Relaxed structures from a DFT study of interstitial N in InGaZnO4 (P2/m); Ga and Zn ordered in rows

They can include metastable forms, forms that only their symmetry keeps from distorting, and reference structures, such as a clean host or a free molecule. Many lattices were held, and may come from another functional. Learned potentials proposed many of the starting structures, and made any amorphous part.

A supercell with the defect (12 Ga, 12 In, 1 N, 48 O and 12 Zn atoms, charge +3), relaxed in r2SCAN:
85
Lattice="1.6403 4.7527 -8.5799 1.5974 -6.6892 -8.6074 -9.9304 5.6838 -0.0275" pbc="T T T"
Ga -1.772 0.905 -17.096
O -0.135 -0.098 -16.984
O -4.988 2.836 -16.841
O -1.753 0.86 -15.026
O -6.63 3.868 -14.999
Zn -0.051 -0.041 -14.664
Ga -5.003 2.845 -14.73
Zn 1.616 -2.67 -14.5
O -3.374 -0.064 -12.832
O -5.024 2.864 -12.804
O 0.01 -0.041 -12.697
O -1.654 2.861 -12.67
O -6.63 5.683 -12.704
O 1.697 -2.846 -12.562
In -1.711 0.879 -11.769
In -0.042 -1.951 -11.669
In -4.977 0.922 -11.727
In 1.626 0.906 -11.653
In -3.346 3.787 -11.675
In -0.045 3.675 -11.571
In -6.618 3.809 -11.573
In 1.786 -4.696 -11.081
O -1.731 -1.01 -10.712
O -3.321 1.852 -10.718
O -0.115 -3.862 -10.633
O -5.036 -0.982 -10.556
O -0.045 1.799 -10.578
O -4.968 4.736 -10.587
O -6.744 7.578 -10.579
O -6.422 1.979 -10.47
O -1.612 4.709 -10.475
O 1.601 -0.933 -10.441
Zn -1.701 -1.108 -8.792
Zn -3.443 1.934 -8.802
Ga -0.028 1.863 -8.754
O -8.224 0.936 -8.734
Zn -0.052 -3.85 -8.597
Ga -5.032 -0.986 -8.622
Zn -4.994 4.723 -8.614
Zn 1.627 4.717 -8.57
Zn -6.688 7.593 -8.606
Ga 1.594 -0.96 -8.513
Ga -6.617 1.883 -8.518
Ga -1.678 4.694 -8.511
O -3.423 -1.951 -8.356
O -5.026 0.878 -8.365
O -1.623 0.954 -8.37
O -6.714 3.771 -8.321
O -0.011 -1.904 -8.234
O -0.075 3.631 -8.182
O -3.284 3.789 -8.246
O -4.986 6.66 -8.225
O 1.462 0.959 -8.126
Ga -2.045 0.727 -6.586
O -6.761 1.807 -6.492
O 0.061 -3.844 -6.388
O -5.047 -0.98 -6.413
O -3.408 1.893 -6.363
O -8.358 4.682 -6.402
O -1.715 4.693 -6.388
O -1.687 -1.031 -6.349
O -4.935 4.734 -6.302
O -6.58 7.64 -6.295
Ga -4.969 6.622 -6.157
Zn -3.411 -1.978 -6.06
Ga -0.029 -1.94 -6.131
Ga -3.335 3.77 -6.087
Ga -8.3 0.933 -5.982
Zn -5.078 0.916 -5.968
Zn -6.641 3.754 -6.044
Zn -8.126 6.54 -5.951
O -0.484 1.704 -5.731
N -0.82 1.501 -4.516
O -1.883 0.846 -4.427
O -0.054 -1.924 -4.196
O -3.314 3.712 -4.152
O -6.647 3.759 -4.066
O -4.941 0.99 -3.998
O -8.298 6.682 -4.003
In -8.302 4.727 -3.055
In -4.998 4.744 -3.098
In -6.654 1.907 -2.95
In -3.44 1.936 -2.802
O -0.11 -0.079 -2.025
O -5.05 2.908 -1.841

A supercell with the defect (12 Ga, 12 In, 1 N, 48 O and 12 Zn atoms, charge +3), relaxed in HSE06:
85
Lattice="1.6403 4.7527 -8.5799 1.5974 -6.6892 -8.6074 -9.9304 5.6838 -0.0275" pbc="T T T"
Ga -1.775 0.905 -17.099
O -0.142 -0.103 -16.994
O -4.982 2.84 -16.843
O -1.755 0.86 -15.025
O -6.624 3.874 -14.989
Zn -0.054 -0.04 -14.653
Ga -4.997 2.847 -14.723
Zn 1.616 -2.64 -14.478
O -3.371 -0.063 -12.825
O -5.024 2.862 -12.798
O 0.006 -0.041 -12.682
O -1.65 2.857 -12.652
O -6.635 5.684 -12.701
O 1.693 -2.835 -12.546
In -1.713 0.877 -11.762
In -0.044 -1.95 -11.662
In -4.976 0.924 -11.723
In 1.626 0.905 -11.651
In -3.347 3.787 -11.68
In -0.046 3.666 -11.551
In -6.617 3.808 -11.572
In 1.789 -4.695 -11.089
O -0.114 -3.871 -10.65
O -1.733 -1.014 -10.718
O -3.324 1.855 -10.727
O -5.033 -0.985 -10.563
O -0.042 1.793 -10.573
O -4.971 4.738 -10.601
O -6.742 7.58 -10.593
O -6.43 1.977 -10.477
O -1.613 4.715 -10.486
O 1.604 -0.932 -10.444
Zn -1.702 -1.11 -8.796
Zn -3.448 1.937 -8.809
Ga -0.023 1.861 -8.755
O -8.223 0.937 -8.743
Zn -0.053 -3.852 -8.604
Ga -5.034 -0.989 -8.635
Zn -4.994 4.725 -8.623
Zn 1.631 4.717 -8.577
Zn -6.681 7.595 -8.614
Ga 1.592 -0.965 -8.521
Ga -6.623 1.878 -8.523
Ga -1.685 4.693 -8.521
O -3.432 -1.956 -8.365
O -5.036 0.872 -8.377
O -1.617 0.96 -8.365
O -6.72 3.763 -8.326
O -3.282 3.792 -8.254
O -0.007 -1.905 -8.239
O -0.082 3.633 -8.211
O -4.979 6.661 -8.225
O 1.461 0.951 -8.14
Ga -2.052 0.726 -6.598
O -6.765 1.802 -6.491
O 0.065 -3.839 -6.377
O -5.049 -0.984 -6.399
O -1.686 -1.022 -6.353
O -3.401 1.895 -6.361
O -8.365 4.679 -6.397
O -1.719 4.69 -6.386
O -4.926 4.739 -6.294
O -6.566 7.645 -6.29
Ga -4.96 6.624 -6.15
Ga -0.03 -1.937 -6.124
Ga -3.334 3.771 -6.078
Zn -3.409 -1.979 -6.048
Ga -8.298 0.937 -5.973
Zn -5.077 0.915 -5.962
Zn -6.641 3.752 -6.043
Zn -8.1 6.528 -5.938
O -0.497 1.699 -5.718
N -0.829 1.49 -4.526
O -1.873 0.844 -4.425
O -0.062 -1.925 -4.189
O -3.317 3.713 -4.145
O -6.646 3.76 -4.059
O -4.943 0.992 -3.987
O -8.284 6.68 -3.992
In -8.301 4.727 -3.059
In -5 4.745 -3.099
In -6.656 1.908 -2.956
In -3.45 1.94 -2.793
O -0.107 -0.073 -2.043
O -5.054 2.908 -1.845

A supercell with the defect (12 Ga, 12 In, 1 N, 48 O and 12 Zn atoms, charge +3), relaxed in PBEsol:
85
Lattice="1.6403 4.7527 -8.5799 1.5974 -6.6892 -8.6074 -9.9304 5.6838 -0.0275" pbc="T T T"
Ga -1.77 0.904 -17.098
O -0.131 -0.097 -16.983
O -4.99 2.833 -16.84
O -1.749 0.862 -15.026
O -6.632 3.869 -15.003
Zn -0.051 -0.04 -14.66
Ga -5.002 2.843 -14.728
Zn 1.615 -2.66 -14.499
O -3.372 -0.064 -12.829
O -5.027 2.86 -12.802
O 0.007 -0.039 -12.696
O -1.655 2.86 -12.671
O -6.631 5.684 -12.704
O 1.692 -2.845 -12.564
In -1.712 0.88 -11.764
In -0.044 -1.949 -11.667
In -4.979 0.92 -11.725
In 1.626 0.907 -11.652
In -3.348 3.786 -11.675
In -0.045 3.676 -11.569
In -6.622 3.808 -11.574
In 1.781 -4.697 -11.089
O -1.733 -1.009 -10.708
O -3.325 1.853 -10.714
O -0.117 -3.858 -10.628
O -5.036 -0.983 -10.558
O -0.045 1.8 -10.575
O -4.97 4.735 -10.587
O -6.741 7.577 -10.577
O -6.426 1.977 -10.472
O -1.615 4.71 -10.478
O 1.6 -0.934 -10.442
Zn -1.701 -1.106 -8.79
Zn -3.444 1.934 -8.798
Ga -0.022 1.866 -8.752
O -8.229 0.933 -8.736
Zn -0.052 -3.849 -8.597
Ga -5.033 -0.988 -8.623
Zn -4.993 4.723 -8.616
Zn 1.629 4.717 -8.571
Zn -6.684 7.592 -8.607
Ga 1.594 -0.962 -8.514
Ga -6.622 1.879 -8.52
Ga -1.68 4.694 -8.513
O -3.421 -1.951 -8.354
O -5.027 0.878 -8.362
O -1.622 0.956 -8.375
O -6.71 3.769 -8.318
O -0.014 -1.904 -8.232
O -0.072 3.635 -8.177
O -3.287 3.788 -8.245
O -4.985 6.656 -8.225
O 1.467 0.961 -8.122
Ga -2.037 0.732 -6.588
O -6.759 1.806 -6.489
O 0.057 -3.843 -6.39
O -5.047 -0.982 -6.415
O -1.692 -1.03 -6.35
O -3.41 1.89 -6.367
O -8.356 4.682 -6.406
O -1.716 4.697 -6.39
O -4.936 4.731 -6.304
O -6.577 7.637 -6.3
Ga -4.964 6.621 -6.154
Zn -3.411 -1.978 -6.06
Ga -0.03 -1.937 -6.13
Ga -3.335 3.769 -6.086
Ga -8.301 0.934 -5.982
Zn -5.076 0.911 -5.97
Zn -6.642 3.753 -6.045
Zn -8.118 6.536 -5.95
O -0.474 1.714 -5.731
N -0.813 1.506 -4.513
O -1.881 0.846 -4.431
O -0.054 -1.923 -4.194
O -3.314 3.712 -4.15
O -6.647 3.759 -4.069
O -4.943 0.989 -4.002
O -8.299 6.678 -4.008
In -8.302 4.726 -3.054
In -4.998 4.743 -3.098
In -6.655 1.906 -2.955
In -3.441 1.936 -2.802
O -0.108 -0.081 -2.02
O -5.051 2.908 -1.843

A supercell with the defect (12 Ga, 12 In, 1 N, 48 O and 12 Zn atoms, charge +3), relaxed in RPBE:
85
Lattice="1.6403 4.7527 -8.5799 1.5974 -6.6892 -8.6074 -9.9304 5.6838 -0.0275" pbc="T T T"
Ga -1.774 0.905 -17.096
O -0.131 -0.1 -16.993
O -4.987 2.832 -16.852
O -1.752 0.854 -15.019
O -6.633 3.861 -15.005
Zn -0.045 -0.045 -14.672
Ga -5.003 2.846 -14.727
Zn 1.624 -2.707 -14.507
O -3.376 -0.065 -12.837
O -5.029 2.867 -12.801
O 0.016 -0.041 -12.708
O -1.655 2.864 -12.68
O -6.623 5.681 -12.709
O 1.706 -2.865 -12.561
In -1.708 0.88 -11.782
In -0.037 -1.952 -11.68
In -4.977 0.923 -11.734
In 1.63 0.909 -11.662
In -3.345 3.788 -11.676
In -0.042 3.679 -11.582
In -6.619 3.812 -11.567
In 1.79 -4.694 -11.076
O -1.729 -1.008 -10.722
O -3.316 1.85 -10.722
O -0.111 -3.853 -10.621
O -5.032 -0.978 -10.562
O -0.047 1.797 -10.584
O -4.961 4.737 -10.579
O -6.747 7.576 -10.574
O -6.406 1.983 -10.459
O -1.608 4.701 -10.473
O 1.598 -0.931 -10.445
Zn -1.701 -1.109 -8.805
Zn -3.445 1.934 -8.806
Ga -0.032 1.861 -8.761
O -8.224 0.931 -8.72
Zn -0.05 -3.847 -8.591
Ga -5.033 -0.986 -8.628
Zn -4.991 4.721 -8.609
Zn 1.62 4.708 -8.568
Zn -6.7 7.589 -8.605
Ga 1.593 -0.954 -8.517
Ga -6.616 1.883 -8.511
Ga -1.674 4.69 -8.511
O -5.022 0.876 -8.353
O -1.632 0.946 -8.394
O -3.418 -1.947 -8.349
O -6.714 3.776 -8.32
O -0.013 -1.899 -8.237
O -0.073 3.621 -8.158
O -3.282 3.789 -8.247
O -4.993 6.66 -8.232
O 1.456 0.965 -8.115
Ga -2.049 0.723 -6.601
O -6.76 1.813 -6.482
O 0.058 -3.841 -6.388
O -5.048 -0.979 -6.408
O -3.411 1.893 -6.366
O -8.358 4.694 -6.394
O -1.709 4.69 -6.377
O -1.686 -1.031 -6.331
O -4.935 4.729 -6.297
O -6.591 7.641 -6.29
Ga -4.976 6.62 -6.159
Zn -3.413 -1.981 -6.068
Ga -0.025 -1.935 -6.128
Ga -3.331 3.769 -6.081
Ga -8.301 0.928 -5.991
Zn -5.08 0.917 -5.96
Zn -6.647 3.76 -6.042
Zn -8.163 6.565 -5.952
O -0.472 1.706 -5.747
N -0.821 1.508 -4.515
O -1.898 0.854 -4.434
O -0.046 -1.92 -4.193
O -3.309 3.703 -4.148
O -6.651 3.758 -4.069
O -4.937 0.997 -3.996
O -8.315 6.691 -3.999
In -8.301 4.73 -3.05
In -4.995 4.742 -3.109
In -6.654 1.908 -2.948
In -3.434 1.933 -2.787
O -0.114 -0.082 -2.014
O -5.053 2.918 -1.838
